Relaxed point defects in ScN10Al9 (P3m1)

Each is one defect in a periodic cell, named by the atoms that it adds and removes. Nearby atoms may have rearranged, and its site needn't be the most stable one. Unless it was free, the lattice is the bulk crystal's, which may come from another functional.

One N vacancy (Al81N89Sc9, net moment 1 μB), relaxed in r2SCAN:
179
Lattice="-9.3499 0 0 4.675 -8.0973 0 0 0 25.2383" pbc="T T T"
N -3.098 -7.208 1.605
N 0 -7.196 1.605
N 3.098 -7.208 1.605
N -4.675 -4.477 1.605
N -1.557 -4.498 1.6
N 1.557 -4.498 1.6
N -6.234 -1.8 1.605
N -3.116 -1.8 1.605
N 0 -1.801 1.6
Al -4.675 -6.298 2.229
Al -1.557 -6.296 2.276
Al 1.557 -6.296 2.276
Al -6.235 -3.599 2.276
Al -3.114 -3.599 2.276
Al 0 -3.599 2.274
Al -7.792 -0.902 2.276
Al -4.675 -0.9 2.282
Al -1.557 -0.902 2.276
N -4.675 -6.298 4.132
N -1.557 -6.296 4.158
N 1.557 -6.296 4.158
N -6.235 -3.599 4.158
N -3.115 -3.599 4.158
N 0 -3.599 4.157
N -7.793 -0.901 4.158
N -4.675 -0.9 4.161
N -1.557 -0.901 4.158
Al -3.121 -7.195 4.754
Al 0 -7.197 4.764
Al 3.121 -7.195 4.754
Al -4.675 -4.503 4.754
Al -1.558 -4.498 4.764
Al 1.558 -4.498 4.764
Al -6.234 -1.8 4.764
Al -3.116 -1.8 4.764
Al 0 -1.8 4.764
N -3.118 -7.197 6.644
N 3.118 -7.197 6.644
N -4.675 -4.5 6.644
N 0 -7.198 6.651
N -1.558 -4.498 6.651
N 1.558 -4.498 6.651
N -6.233 -1.799 6.651
N -3.117 -1.799 6.651
N 0 -1.8 6.651
Al -4.675 -6.298 7.257
Al -1.559 -6.298 7.257
Al 1.559 -6.298 7.257
Al -6.232 -3.6 7.257
Al -3.118 -3.6 7.257
Al 0 -3.599 7.26
Al -7.792 -0.899 7.257
Al -4.675 -0.9 7.259
Al -1.558 -0.899 7.257
N -4.675 -6.298 9.144
N -1.559 -6.298 9.145
N 1.559 -6.298 9.145
N -6.233 -3.599 9.145
N -3.117 -3.599 9.145
N 0 -3.599 9.147
N -7.792 -0.899 9.145
N -4.675 -0.9 9.146
N -1.558 -0.899 9.145
Al -3.117 -7.197 9.754
Al 0 -7.197 9.754
Al 3.117 -7.197 9.754
Al -4.675 -4.499 9.754
Al -1.559 -4.499 9.754
Al 1.559 -4.499 9.754
Al -6.233 -1.799 9.754
Al -3.117 -1.799 9.754
Al 0 -1.799 9.754
N -3.117 -7.198 11.642
N 0 -7.197 11.641
N 3.117 -7.198 11.642
N -4.675 -4.499 11.642
N -1.558 -4.499 11.641
N 1.558 -4.499 11.641
N -6.233 -1.799 11.641
N -3.117 -1.799 11.641
N 0 -1.799 11.641
Al -4.675 -6.298 12.251
Al -1.558 -6.298 12.251
Al 1.558 -6.298 12.251
Al -6.233 -3.599 12.251
Al -3.117 -3.599 12.251
Al 0 -3.599 12.25
Al -7.792 -0.9 12.251
Al -4.675 -0.9 12.25
Al -1.558 -0.9 12.251
N -4.675 -6.298 14.138
N -1.558 -6.298 14.138
N 1.558 -6.298 14.138
N -6.233 -3.599 14.138
N -3.117 -3.599 14.138
N 0 -3.599 14.138
N -7.791 -0.9 14.138
N -4.675 -0.9 14.137
N -1.558 -0.9 14.138
Al -3.116 -7.198 14.747
Al 0 -7.198 14.747
Al 3.116 -7.198 14.747
Al -4.675 -4.498 14.747
Al -1.558 -4.498 14.747
Al 1.558 -4.498 14.747
Al -6.233 -1.799 14.747
Al -3.117 -1.799 14.747
Al 0 -1.799 14.747
N -3.116 -7.198 16.634
N 0 -7.198 16.635
N 3.116 -7.198 16.634
N -4.675 -4.498 16.634
N -1.558 -4.499 16.634
N 1.558 -4.499 16.634
N -6.233 -1.799 16.635
N -3.117 -1.799 16.635
N 0 -1.799 16.634
Al -4.675 -6.298 17.24
Al -1.558 -6.298 17.243
Al 1.558 -6.298 17.243
Al -6.233 -3.598 17.243
Al -3.117 -3.598 17.243
Al 0 -3.599 17.243
Al -7.791 -0.9 17.243
Al -4.675 -0.9 17.247
Al -1.559 -0.9 17.243
N -4.675 -6.298 19.126
N -1.558 -6.298 19.131
N 1.558 -6.298 19.131
N -6.233 -3.598 19.131
N -3.117 -3.598 19.131
N 0 -3.599 19.131
N -7.791 -0.9 19.131
N -4.675 -0.9 19.136
N -1.559 -0.9 19.131
Al -3.119 -7.196 19.737
Al 0 -7.197 19.745
Al 3.119 -7.196 19.737
Al -4.675 -4.501 19.737
Al -1.559 -4.499 19.739
Al 1.559 -4.499 19.739
Al -6.234 -1.8 19.745
Al -3.116 -1.8 19.745
Al 0 -1.799 19.739
N -3.117 -7.198 21.624
N 0 -7.195 21.634
N 3.117 -7.198 21.624
N -4.675 -4.498 21.624
N -1.559 -4.499 21.625
N 1.559 -4.499 21.625
N -6.236 -1.801 21.634
N -3.114 -1.801 21.634
N 0 -1.799 21.625
Al -1.563 -6.296 22.239
Al 1.563 -6.296 22.239
Al -6.233 -3.604 22.239
Al -3.117 -3.604 22.239
Al 0 -3.599 22.226
Al -7.796 -0.897 22.239
Al -4.675 -0.9 22.243
Al -1.554 -0.897 22.239
Al -4.675 -6.298 22.264
N -1.589 -6.301 24.127
N 1.589 -6.301 24.127
N -6.215 -3.624 24.127
N -3.135 -3.624 24.127
N 0 -3.599 24.11
N -7.805 -0.871 24.127
N -4.675 -0.9 24.127
N -1.545 -0.871 24.127
Sc -4.675 -8.044 25.023
Sc -6.187 -5.425 25.023
Sc -3.163 -5.425 25.023
Sc 0 -5.398 25.015
Sc -4.675 -2.696 25.041
Sc -1.558 -2.699 25.015
Sc 1.558 -2.699 25.015
Sc -6.231 -0.001 25.041
Sc -3.119 -0.001 25.041
